Relaxed point defects in La2Ir2Si (C2/c)

Each is one defect in a periodic cell, named by the atoms that it adds and removes. Nearby atoms may have rearranged, and its site needn't be the most stable one. Unless it was free, the lattice is the bulk crystal's, which may come from another functional.

One Ir vacancy (Ir23La24Si12), relaxed in r2SCAN:
59
Lattice="-9.9207 0 0.0436 14.881 -8.7208 -0.0655 16.234 -17.4416 15.0006" pbc="T T T"
Ir 11.197 -7.924 0.026
Ir 1.252 -2.045 0.04
Ir 6.217 -5.049 0.122
La 1.224 -5.033 1.103
La -3.68 -2.106 1.123
La 6.261 -7.907 1.22
Si 9.565 -8.159 1.842
Si 4.373 -5.026 1.75
Si -0.386 -2.299 1.898
La 7.836 -10.889 2.551
La 2.871 -7.877 2.7
La -2.088 -4.97 2.664
Ir 12.793 -10.862 3.64
Ir 7.911 -7.933 3.651
Ir 2.886 -5.109 3.705
Ir 15.244 -12.436 3.771
Ir 10.305 -9.571 3.778
La 10.214 -12.465 4.855
La 5.321 -9.54 4.857
La 0.289 -6.613 4.916
Si 18.355 -15.24 5.647
Si 13.532 -12.236 5.577
Si 8.608 -9.374 5.611
La 11.787 -15.452 6.273
La 6.881 -12.446 6.39
La 1.979 -9.505 6.376
Ir 11.855 -12.5 7.381
Ir 6.87 -9.551 7.417
Ir 14.268 -16.678 7.543
Ir 16.702 -15.304 7.492
Ir 9.344 -13.829 7.523
Ir 4.367 -10.88 7.56
La 19.249 -16.658 8.561
La 14.254 -13.766 8.595
La 9.369 -10.867 8.58
Si 12.618 -16.897 9.343
Si 7.666 -13.945 9.407
Si 2.693 -11.081 9.379
La 20.884 -19.576 10.07
La 10.927 -13.764 10.121
La 15.882 -16.651 10.153
Ir 15.916 -19.559 11.148
Ir 10.973 -16.649 11.16
Ir 18.366 -21.129 11.279
Ir 13.421 -18.215 11.296
Ir 5.983 -13.734 11.256
Ir 8.424 -15.309 11.357
La 23.365 -21.107 12.337
La 18.392 -18.213 12.306
La 13.405 -15.298 12.417
Si 21.675 -23.793 13.132
Si 16.709 -20.886 13.106
Si 11.758 -17.996 13.133
La 24.912 -24.047 13.833
La 19.978 -21.069 13.867
La 15.062 -18.189 13.919
Ir 20.021 -24.033 14.92
Ir 10.058 -18.147 14.946
Ir 15.067 -21.121 14.951
